Relaxed structures from a DFT study of pyridine adsorbed on bare Ge(100), with buckled dimers (p(2×2))

They can include metastable forms and reference structures, such as a clean host or a free molecule. Learned potentials proposed many of the starting structures, and made any amorphous part.

A slab (C5Ge56H21N), relaxed in r2SCAN+rVV10 with the first 32 atoms held:
83
Lattice="11.3135 0 0 0 11.3135 0 0 0 31" pbc="T T F"
H 3.683 0.842 5.007
H 9.322 0.855 5
H 4.815 1.974 5.007
H 10.459 1.992 5
H 0.855 3.665 5
H 6.498 3.683 5.007
H 1.992 4.802 5
H 7.63 4.815 5.007
H 3.665 6.511 5
H 9.34 6.498 5.007
H 4.802 7.649 5
H 10.472 7.63 5.007
H 0.842 9.34 5.007
H 6.511 9.322 5
H 1.974 10.472 5.007
H 7.649 10.459 5
Ge 2.828 0 5.938
Ge 8.485 0 5.938
Ge 0 2.828 5.938
Ge 5.657 2.828 5.938
Ge 2.828 5.657 5.938
Ge 8.485 5.657 5.938
Ge 0 8.485 5.938
Ge 5.657 8.485 5.938
Ge 1.414 1.414 7.353
Ge 7.071 1.414 7.353
Ge 4.243 4.243 7.353
Ge 9.899 4.243 7.353
Ge 1.414 7.071 7.353
Ge 7.071 7.071 7.353
Ge 4.243 9.899 7.353
Ge 9.899 9.899 7.353
Ge 11.304 0.008 8.762
Ge 8.529 2.784 8.761
Ge 2.786 2.871 8.761
Ge 0.009 5.642 8.755
Ge 5.647 5.667 8.761
Ge 2.871 8.443 8.76
Ge 8.441 8.529 8.762
Ge 5.669 11.306 8.758
Ge 4.224 1.43 10.078
Ge 7.09 4.219 10.082
Ge 9.882 7.086 10.072
Ge 1.434 9.875 10.083
Ge 9.918 1.394 10.266
Ge 1.392 4.265 10.262
Ge 4.263 7.053 10.263
Ge 7.051 9.925 10.264
Ge 2.821 0.016 11.455
Ge 5.652 2.83 11.468
Ge 8.477 5.664 11.462
Ge 11.294 8.484 11.452
Ge 8.488 -0.001 11.73
Ge 0.001 2.83 11.722
Ge 2.815 5.67 11.719
Ge 5.643 8.505 11.721
Ge 1.573 1.421 13.025
Ge 9.906 9.743 13.024
Ge 7.094 1.567 13.064
Ge 4.198 4.098 13.054
Ge 9.747 4.228 13.054
Ge 7.217 7.121 13.052
Ge 1.445 7.251 13.055
Ge 4.067 9.884 13.056
Ge 4.944 0.708 13.837
Ge 6.332 4.985 13.837
Ge 10.621 6.373 13.826
Ge 0.625 10.704 14.052
Ge 3.249 2.39 14.649
Ge 8.021 3.298 14.647
Ge 8.934 8.063 14.638
Ge 2.386 8.937 14.682
H 11.057 1.949 15.321
N 11.219 11.279 15.875
C 10.862 1.237 16.116
H 11.306 9.331 16.55
C 10.995 10.335 16.806
C 10.272 1.611 17.308
H 9.989 2.644 17.454
C 10.405 10.642 18.017
C 10.04 0.643 18.276
H 10.234 9.853 18.737
H 9.576 0.91 19.217

A slab (C5Ge56H21N), relaxed in r2SCAN+rVV10 with the first 32 atoms held:
83
Lattice="11.3135 0 0 0 11.3135 0 0 0 31" pbc="T T F"
H 3.683 0.842 5.007
H 9.322 0.855 5
H 4.815 1.974 5.007
H 10.459 1.992 5
H 0.855 3.665 5
H 6.498 3.683 5.007
H 1.992 4.802 5
H 7.63 4.815 5.007
H 3.665 6.511 5
H 9.34 6.498 5.007
H 4.802 7.649 5
H 10.472 7.63 5.007
H 0.842 9.34 5.007
H 6.511 9.322 5
H 1.974 10.472 5.007
H 7.649 10.459 5
Ge 2.828 0 5.938
Ge 8.485 0 5.938
Ge 0 2.828 5.938
Ge 5.657 2.828 5.938
Ge 2.828 5.657 5.938
Ge 8.485 5.657 5.938
Ge 0 8.485 5.938
Ge 5.657 8.485 5.938
Ge 1.414 1.414 7.353
Ge 7.071 1.414 7.353
Ge 4.243 4.243 7.353
Ge 9.899 4.243 7.353
Ge 1.414 7.071 7.353
Ge 7.071 7.071 7.353
Ge 4.243 9.899 7.353
Ge 9.899 9.899 7.353
Ge 11.303 0.011 8.762
Ge 8.527 2.786 8.759
Ge 2.784 2.873 8.762
Ge 0.013 5.649 8.756
Ge 5.647 5.666 8.762
Ge 2.872 8.442 8.76
Ge 8.442 8.529 8.762
Ge 5.664 11.301 8.755
Ge 4.225 1.432 10.075
Ge 7.089 4.217 10.082
Ge 9.883 7.087 10.075
Ge 1.433 9.877 10.081
Ge 9.919 1.398 10.264
Ge 1.392 4.269 10.265
Ge 4.26 7.052 10.265
Ge 7.048 9.926 10.262
Ge 8.482 5.669 11.448
Ge 2.819 0.008 11.463
Ge 5.636 2.831 11.457
Ge 11.307 8.489 11.467
Ge 8.47 0.018 11.721
Ge 11.297 2.849 11.723
Ge 2.829 5.658 11.729
Ge 5.657 8.489 11.719
Ge 4.247 4.092 13.028
Ge 7.235 7.078 13.009
Ge 1.559 1.466 13.054
Ge 7.101 1.6 13.06
Ge 9.72 4.228 13.06
Ge 1.436 7.226 13.063
Ge 9.854 9.757 13.052
Ge 4.09 9.886 13.055
Ge 4.963 0.719 13.827
Ge 10.6 6.367 13.834
Ge 0.675 10.644 13.837
Ge 6.278 5.061 14.051
Ge 3.277 2.407 14.639
Ge 8.903 8.047 14.642
Ge 2.362 8.955 14.646
Ge 8.034 3.29 14.692
H 5.497 7.674 15.245
N 5.571 5.704 15.857
C 5.277 6.997 16.062
H 5.572 3.774 16.591
C 5.313 4.8 16.819
C 4.719 7.435 17.248
H 4.488 8.485 17.364
C 4.75 5.171 18.024
C 4.451 6.51 18.247
H 4.55 4.415 18.771
H 4.01 6.826 19.183

A slab (C5Ge56H21N), relaxed in r2SCAN+rVV10 with the first 32 atoms held:
83
Lattice="11.3135 0 0 0 11.3135 0 0 0 31" pbc="T T F"
H 3.683 0.842 5.007
H 9.322 0.855 5
H 4.815 1.974 5.007
H 10.459 1.992 5
H 0.855 3.665 5
H 6.498 3.683 5.007
H 1.992 4.802 5
H 7.63 4.815 5.007
H 3.665 6.511 5
H 9.34 6.498 5.007
H 4.802 7.649 5
H 10.472 7.63 5.007
H 0.842 9.34 5.007
H 6.511 9.322 5
H 1.974 10.472 5.007
H 7.649 10.459 5
Ge 2.828 0 5.938
Ge 8.485 0 5.938
Ge 0 2.828 5.938
Ge 5.657 2.828 5.938
Ge 2.828 5.657 5.938
Ge 8.485 5.657 5.938
Ge 0 8.485 5.938
Ge 5.657 8.485 5.938
Ge 1.414 1.414 7.353
Ge 7.071 1.414 7.353
Ge 4.243 4.243 7.353
Ge 9.899 4.243 7.353
Ge 1.414 7.071 7.353
Ge 7.071 7.071 7.353
Ge 4.243 9.899 7.353
Ge 9.899 9.899 7.353
Ge 11.303 0.01 8.761
Ge 8.527 2.786 8.76
Ge 2.786 2.871 8.761
Ge 0.015 5.648 8.755
Ge 5.649 5.666 8.762
Ge 2.873 8.441 8.761
Ge 8.442 8.529 8.762
Ge 5.664 11.301 8.757
Ge 4.228 1.433 10.078
Ge 7.096 4.223 10.082
Ge 9.885 7.089 10.073
Ge 1.439 9.881 10.081
Ge 9.918 1.394 10.263
Ge 1.392 4.265 10.262
Ge 4.263 7.052 10.266
Ge 7.045 9.92 10.264
Ge 2.828 0.005 11.468
Ge 5.642 2.836 11.454
Ge 8.487 5.676 11.452
Ge 11.308 8.494 11.462
Ge 8.466 0.015 11.721
Ge 11.3 2.842 11.72
Ge 2.828 5.656 11.722
Ge 5.658 8.483 11.729
Ge 4.237 4.083 13.024
Ge 7.228 7.064 13.023
Ge 1.56 1.458 13.053
Ge 7.088 1.591 13.058
Ge 9.72 4.212 13.056
Ge 1.43 7.224 13.054
Ge 9.851 9.754 13.052
Ge 4.09 9.876 13.064
Ge 4.95 0.712 13.837
Ge 10.598 6.35 13.826
Ge 0.673 10.638 13.838
Ge 6.266 5.033 14.053
Ge 3.268 2.407 14.648
Ge 8.909 8.037 14.636
Ge 2.361 8.949 14.648
Ge 8.033 3.273 14.685
H 3.699 5.878 15.329
N 5.687 5.757 15.873
C 4.411 6.092 16.118
H 7.641 5.709 16.537
C 6.633 6.005 16.796
C 4.034 6.686 17.307
H 2.997 6.951 17.457
C 6.323 6.6 18.003
C 5.003 6.944 18.267
H 7.112 6.792 18.717
H 4.734 7.412 19.205

A slab (C5Ge56H21N), relaxed in r2SCAN+rVV10 with the first 32 atoms held:
83
Lattice="11.3135 0 0 0 11.3135 0 0 0 31" pbc="T T F"
H 3.683 0.842 5.007
H 9.322 0.855 5
H 4.815 1.974 5.007
H 10.459 1.992 5
H 0.855 3.665 5
H 6.498 3.683 5.007
H 1.992 4.802 5
H 7.63 4.815 5.007
H 3.665 6.511 5
H 9.34 6.498 5.007
H 4.802 7.649 5
H 10.472 7.63 5.007
H 0.842 9.34 5.007
H 6.511 9.322 5
H 1.974 10.472 5.007
H 7.649 10.459 5
Ge 2.828 0 5.938
Ge 8.485 0 5.938
Ge 0 2.828 5.938
Ge 5.657 2.828 5.938
Ge 2.828 5.657 5.938
Ge 8.485 5.657 5.938
Ge 0 8.485 5.938
Ge 5.657 8.485 5.938
Ge 1.414 1.414 7.353
Ge 7.071 1.414 7.353
Ge 4.243 4.243 7.353
Ge 9.899 4.243 7.353
Ge 1.414 7.071 7.353
Ge 7.071 7.071 7.353
Ge 4.243 9.899 7.353
Ge 9.899 9.899 7.353
Ge 11.3 0.009 8.755
Ge 8.525 2.789 8.753
Ge 2.8 2.856 8.761
Ge 0.005 5.651 8.766
Ge 5.647 5.672 8.755
Ge 2.869 8.446 8.754
Ge 8.436 8.534 8.765
Ge 5.668 11.301 8.768
Ge 4.229 1.425 10.104
Ge 7.084 4.222 10.067
Ge 9.868 7.098 10.092
Ge 1.435 9.886 10.071
Ge 9.904 1.385 10.249
Ge 1.406 4.252 10.244
Ge 4.272 7.067 10.252
Ge 7.049 9.919 10.283
Ge 5.704 2.806 11.46
Ge 8.474 5.646 11.468
Ge 0.011 8.489 11.466
Ge 2.849 11.266 11.469
Ge 8.479 0.018 11.74
Ge 11.299 2.832 11.682
Ge 2.828 5.67 11.684
Ge 5.639 8.489 11.748
Ge 1.468 1.359 13.002
Ge 4.308 4.186 12.992
Ge 9.756 4.206 13.044
Ge 1.453 7.211 13.048
Ge 7.079 1.569 13.078
Ge 7.225 7.102 13.072
Ge 9.867 9.746 13.061
Ge 4.083 9.886 13.089
Ge 10.628 6.342 13.819
Ge 6.426 4.955 13.907
Ge 0.697 10.544 13.891
Ge 5.165 0.49 14.191
Ge 3.416 2.245 14.178
Ge 8.107 3.232 14.679
Ge 8.945 8.031 14.659
Ge 2.414 8.867 14.689
C 3.299 2.407 16.217
C 5.213 0.442 16.266
H 2.589 3.191 16.474
C 5.509 1.854 16.625
N 4.64 2.794 16.602
H 5.984 11.054 16.576
C 3.84 0.094 16.705
C 2.902 1.054 16.674
H 6.526 2.115 16.915
H 1.882 0.875 16.993
H 3.63 10.404 17.053
